Relaxed structures from a DFT study of Ru(hfac)2(CO) adsorbed on Ru(0001)

They can include metastable forms and reference structures, such as a clean host or a free molecule. Learned potentials proposed many of the starting structures, and made any amorphous part.

A slab (C11F12H2O5Ru101), relaxed in rev-vdW-DF2 with the first 50 atoms held:
131
Lattice="13.5531 0 0 -6.7765 11.7373 0 0 0 25" pbc="T T F"
Ru 0 1.565 6
Ru 2.711 1.565 6
Ru 5.421 1.565 6
Ru 8.132 1.565 6
Ru 10.842 1.565 6
Ru -1.355 3.912 6
Ru 1.355 3.912 6
Ru 4.066 3.912 6
Ru 6.777 3.912 6
Ru 9.487 3.912 6
Ru -2.711 6.26 6
Ru 0 6.26 6
Ru 2.711 6.26 6
Ru 5.421 6.26 6
Ru 8.132 6.26 6
Ru -4.066 8.607 6
Ru -1.355 8.607 6
Ru 1.355 8.607 6
Ru 4.066 8.607 6
Ru 6.776 8.607 6
Ru -5.421 10.955 6
Ru -2.711 10.955 6
Ru 0 10.955 6
Ru 2.711 10.955 6
Ru 5.421 10.955 6
Ru 1.355 0.782 8.138
Ru 4.066 0.782 8.138
Ru 6.777 0.782 8.138
Ru 9.487 0.782 8.138
Ru 12.198 0.782 8.138
Ru 0 3.13 8.138
Ru 2.711 3.13 8.138
Ru 5.421 3.13 8.138
Ru 8.132 3.13 8.138
Ru 10.843 3.13 8.138
Ru -1.355 5.477 8.138
Ru 1.355 5.477 8.138
Ru 4.066 5.477 8.138
Ru 6.777 5.477 8.138
Ru 9.487 5.477 8.138
Ru -2.711 7.825 8.138
Ru 0 7.825 8.138
Ru 2.711 7.825 8.138
Ru 5.421 7.825 8.138
Ru 8.132 7.825 8.138
Ru -4.066 10.172 8.138
Ru -1.355 10.172 8.138
Ru 1.355 10.172 8.138
Ru 4.066 10.172 8.138
Ru 6.777 10.172 8.138
Ru -0.012 1.586 10.24
Ru 2.717 1.577 10.273
Ru 5.425 1.568 10.279
Ru 8.131 1.561 10.276
Ru 10.841 1.563 10.288
Ru -1.351 3.911 10.274
Ru 1.359 3.924 10.26
Ru 4.073 3.915 10.276
Ru 6.787 3.913 10.285
Ru 9.489 3.904 10.29
Ru -2.709 6.254 10.259
Ru -0.005 6.26 10.281
Ru 2.71 6.252 10.27
Ru 5.421 6.261 10.281
Ru 8.136 6.255 10.274
Ru -4.07 8.582 10.258
Ru -1.36 8.601 10.281
Ru 1.356 8.608 10.28
Ru 4.061 8.609 10.278
Ru 6.771 8.594 10.277
Ru -5.421 10.938 10.268
Ru 2.716 10.947 10.28
Ru -2.691 10.969 10.267
Ru 0.012 10.956 10.287
Ru 5.424 10.951 10.285
Ru 1.284 0.781 12.284
Ru 6.803 0.776 12.335
Ru 9.475 0.776 12.341
Ru 12.176 0.781 12.339
Ru 5.466 3.146 12.334
Ru 8.161 3.129 12.339
Ru 10.831 3.128 12.336
Ru 9.495 5.442 12.328
Ru -1.351 5.478 12.342
Ru 1.339 5.512 12.335
Ru 4.059 5.495 12.33
Ru 6.782 5.455 12.331
Ru 0.017 7.817 12.339
Ru 2.694 7.816 12.335
Ru 5.372 7.802 12.339
Ru -3.956 10.17 12.299
Ru -1.317 10.197 12.337
Ru 1.38 10.166 12.344
Ru 4.05 10.177 12.333
Ru 4.054 0.808 12.369
Ru 0.022 3.131 12.395
Ru -2.708 7.84 12.396
Ru 6.797 10.122 12.361
Ru 2.756 3.148 12.452
Ru 8.102 7.769 12.465
O 0.528 0.963 14.223
O -3.254 9.944 14.251
O 3.476 1.07 14.429
C 0.518 2.368 14.387
C -3.241 8.537 14.397
O 7.352 9.829 14.425
C 3.15 2.414 14.487
C 1.837 3.008 14.515
C 8.989 7.894 14.512
C 7.677 8.487 14.5
Ru -4.758 11.316 14.656
F 5.467 2.927 14.882
F 5.357 7.992 14.88
H 1.8 3.99 14.993
H 9.026 6.909 14.987
F 11.861 2.234 15.302
F -1.046 8.679 15.349
C 4.185 3.122 15.357
F 4.003 4.46 15.436
F 6.808 6.445 15.435
C 6.636 7.784 15.362
C -0.45 2.736 15.51
C -2.287 8.165 15.53
F -0.561 4.078 15.656
F -2.166 6.82 15.658
C -4.749 11.335 16.516
F 4.171 2.63 16.61
F 6.645 8.27 16.617
F -0.02 2.234 16.7
F -2.739 8.643 16.722
O -4.735 11.341 17.673

A slab (C11F12H2O5Ru101), relaxed in rev-vdW-DF2 with the first 50 atoms held:
131
Lattice="13.5531 0 0 -6.7765 11.7373 0 0 0 25" pbc="T T F"
Ru 0 1.565 6
Ru 2.711 1.565 6
Ru 5.421 1.565 6
Ru 8.132 1.565 6
Ru 10.842 1.565 6
Ru -1.355 3.912 6
Ru 1.355 3.912 6
Ru 4.066 3.912 6
Ru 6.777 3.912 6
Ru 9.487 3.912 6
Ru -2.711 6.26 6
Ru 0 6.26 6
Ru 2.711 6.26 6
Ru 5.421 6.26 6
Ru 8.132 6.26 6
Ru -4.066 8.607 6
Ru -1.355 8.607 6
Ru 1.355 8.607 6
Ru 4.066 8.607 6
Ru 6.776 8.607 6
Ru -5.421 10.955 6
Ru -2.711 10.955 6
Ru 0 10.955 6
Ru 2.711 10.955 6
Ru 5.421 10.955 6
Ru 1.355 0.782 8.138
Ru 4.066 0.782 8.138
Ru 6.777 0.782 8.138
Ru 9.487 0.782 8.138
Ru 12.198 0.782 8.138
Ru 0 3.13 8.138
Ru 2.711 3.13 8.138
Ru 5.421 3.13 8.138
Ru 8.132 3.13 8.138
Ru 10.843 3.13 8.138
Ru -1.355 5.477 8.138
Ru 1.355 5.477 8.138
Ru 4.066 5.477 8.138
Ru 6.777 5.477 8.138
Ru 9.487 5.477 8.138
Ru -2.711 7.825 8.138
Ru 0 7.825 8.138
Ru 2.711 7.825 8.138
Ru 5.421 7.825 8.138
Ru 8.132 7.825 8.138
Ru -4.066 10.172 8.138
Ru -1.355 10.172 8.138
Ru 1.355 10.172 8.138
Ru 4.066 10.172 8.138
Ru 6.777 10.172 8.138
Ru -0.026 6.26 10.236
Ru 5.435 6.279 10.249
Ru 0.003 1.564 10.28
Ru 2.712 1.561 10.284
Ru 5.423 1.557 10.287
Ru 8.13 1.565 10.275
Ru 10.849 1.567 10.267
Ru -1.361 3.898 10.257
Ru 1.356 3.898 10.272
Ru 4.06 3.893 10.264
Ru 6.787 3.909 10.271
Ru 9.488 3.914 10.274
Ru -2.713 6.261 10.266
Ru 2.732 6.274 10.261
Ru 8.136 6.266 10.274
Ru -4.065 8.613 10.289
Ru -1.353 8.611 10.29
Ru 1.351 8.608 10.291
Ru 4.08 8.614 10.286
Ru 6.769 8.602 10.293
Ru -5.42 10.946 10.291
Ru -2.707 10.956 10.28
Ru 0.008 10.956 10.282
Ru 2.708 10.953 10.276
Ru 5.426 10.954 10.283
Ru 1.364 0.747 12.34
Ru 4.085 0.767 12.337
Ru 6.792 0.775 12.344
Ru 9.484 0.794 12.329
Ru 12.186 0.793 12.33
Ru 5.428 3.112 12.342
Ru 8.167 3.109 12.334
Ru 10.81 3.12 12.331
Ru 4.136 5.411 12.304
Ru 1.348 5.527 12.268
Ru 6.773 5.459 12.335
Ru 9.483 5.471 12.336
Ru -2.736 7.841 12.338
Ru 8.159 7.82 12.339
Ru -4.048 10.158 12.342
Ru -1.355 10.18 12.341
Ru 1.337 10.194 12.333
Ru 4.074 10.23 12.335
Ru 6.801 10.175 12.342
Ru 2.691 3.162 12.38
Ru -1.374 5.454 12.358
Ru 0.005 7.816 12.361
Ru 2.748 7.86 12.373
Ru 0.023 3.11 12.458
Ru 5.444 7.855 12.576
O 5.41 4.8 13.869
O 0.641 6.318 14.111
C -0.511 5.532 14.335
O 2.215 3.732 14.397
C 0.905 3.295 14.488
C -0.302 4.083 14.504
O 3.15 7.844 14.463
C 4.511 8.157 14.537
Ru 2.743 5.837 14.624
C 5.432 7.075 14.641
F 1.666 1.044 14.907
C 4.844 5.687 14.882
F 3.992 10.466 14.892
H -1.141 3.591 15.001
H 6.401 7.275 15.113
F -1.67 7.453 15.19
C 0.862 2.057 15.386
C -1.365 6.153 15.441
C 4.722 9.399 15.377
F 6.015 9.788 15.421
F -0.376 1.53 15.521
F -2.529 5.481 15.608
F 6.724 4.965 16.172
C 5.37 5.124 16.209
F 4.838 3.917 16.499
C 2.439 5.724 16.477
F 1.322 2.351 16.617
F -0.712 6.131 16.631
F 4.305 9.205 16.642
F 5.104 5.967 17.237
O 2.171 5.613 17.593

A slab (C11F12H2O5Ru101), relaxed in rev-vdW-DF2 with the first 50 atoms held:
131
Lattice="13.5531 0 0 -6.7765 11.7373 0 0 0 25" pbc="T T F"
Ru 0 1.565 6
Ru 2.711 1.565 6
Ru 5.421 1.565 6
Ru 8.132 1.565 6
Ru 10.842 1.565 6
Ru -1.355 3.912 6
Ru 1.355 3.912 6
Ru 4.066 3.912 6
Ru 6.777 3.912 6
Ru 9.487 3.912 6
Ru -2.711 6.26 6
Ru 0 6.26 6
Ru 2.711 6.26 6
Ru 5.421 6.26 6
Ru 8.132 6.26 6
Ru -4.066 8.607 6
Ru -1.355 8.607 6
Ru 1.355 8.607 6
Ru 4.066 8.607 6
Ru 6.776 8.607 6
Ru -5.421 10.955 6
Ru -2.711 10.955 6
Ru 0 10.955 6
Ru 2.711 10.955 6
Ru 5.421 10.955 6
Ru 1.355 0.782 8.138
Ru 4.066 0.782 8.138
Ru 6.777 0.782 8.138
Ru 9.487 0.782 8.138
Ru 12.198 0.782 8.138
Ru 0 3.13 8.138
Ru 2.711 3.13 8.138
Ru 5.421 3.13 8.138
Ru 8.132 3.13 8.138
Ru 10.843 3.13 8.138
Ru -1.355 5.477 8.138
Ru 1.355 5.477 8.138
Ru 4.066 5.477 8.138
Ru 6.777 5.477 8.138
Ru 9.487 5.477 8.138
Ru -2.711 7.825 8.138
Ru 0 7.825 8.138
Ru 2.711 7.825 8.138
Ru 5.421 7.825 8.138
Ru 8.132 7.825 8.138
Ru -4.066 10.172 8.138
Ru -1.355 10.172 8.138
Ru 1.355 10.172 8.138
Ru 4.066 10.172 8.138
Ru 6.777 10.172 8.138
Ru 6.768 8.595 10.244
Ru 0.005 1.565 10.282
Ru 2.699 1.556 10.306
Ru 5.421 1.575 10.282
Ru 8.122 1.555 10.293
Ru 10.833 1.565 10.27
Ru -1.358 3.91 10.271
Ru 1.361 3.91 10.278
Ru 4.056 3.907 10.276
Ru 6.768 3.915 10.279
Ru 9.48 3.918 10.28
Ru 5.414 6.239 10.291
Ru 8.139 6.245 10.26
Ru -2.699 6.258 10.254
Ru -0.001 6.266 10.266
Ru 2.71 6.265 10.278
Ru -4.052 8.596 10.275
Ru -1.364 8.601 10.287
Ru 1.35 8.609 10.281
Ru 4.051 8.628 10.287
Ru -5.416 10.969 10.262
Ru -2.682 10.962 10.258
Ru -0.002 10.956 10.284
Ru 2.711 10.955 10.256
Ru 5.406 10.976 10.261
Ru 6.784 0.782 12.337
Ru 9.457 0.792 12.329
Ru 8.132 3.093 12.335
Ru 10.827 3.147 12.327
Ru -0.002 3.186 12.331
Ru 2.709 3.157 12.337
Ru 5.424 3.154 12.333
Ru -1.33 5.473 12.318
Ru 1.367 5.498 12.332
Ru 4.04 5.455 12.339
Ru 0.015 7.816 12.343
Ru 2.676 7.824 12.34
Ru 5.376 7.808 12.304
Ru 8.085 7.793 12.31
Ru 6.761 10.102 12.281
Ru -4.036 10.183 12.272
Ru -1.328 10.159 12.338
Ru 1.365 10.178 12.337
Ru 4.099 0.805 12.368
Ru 9.518 5.436 12.424
Ru 6.758 5.498 12.376
Ru -2.746 7.848 12.443
Ru 4.118 10.163 12.432
Ru 1.332 0.779 12.457
Ru 12.146 0.854 12.45
O 7.558 6.597 14.047
O 6.43 9.791 14.297
C 8.733 5.933 14.364
C 5.123 10.281 14.41
C 11.771 0.004 14.496
O 0.644 0.768 14.488
C 12.833 0.983 14.503
C -3.548 6.649 14.451
C -3.394 8.108 14.543
Ru -5.155 10.687 14.53
C -3.626 11.639 14.731
O 4.051 0.664 14.826
O -4.548 8.801 14.759
H 10.837 0.351 14.949
H -2.75 6.07 14.918
F -0.175 3.264 14.974
F 7.685 3.869 15.07
F -1.711 9.756 15.129
F 11.312 2.626 15.341
F 4.447 8.179 15.326
C -0.959 2.206 15.37
F -1.201 7.657 15.443
C 8.469 4.914 15.476
C -2.236 8.535 15.46
C 4.415 9.519 15.528
F 3.119 9.894 15.658
F 9.607 4.386 15.969
F 7.815 5.509 16.497
F -0.637 1.959 16.657
F -2.654 8.639 16.741
F 5.022 9.751 16.724
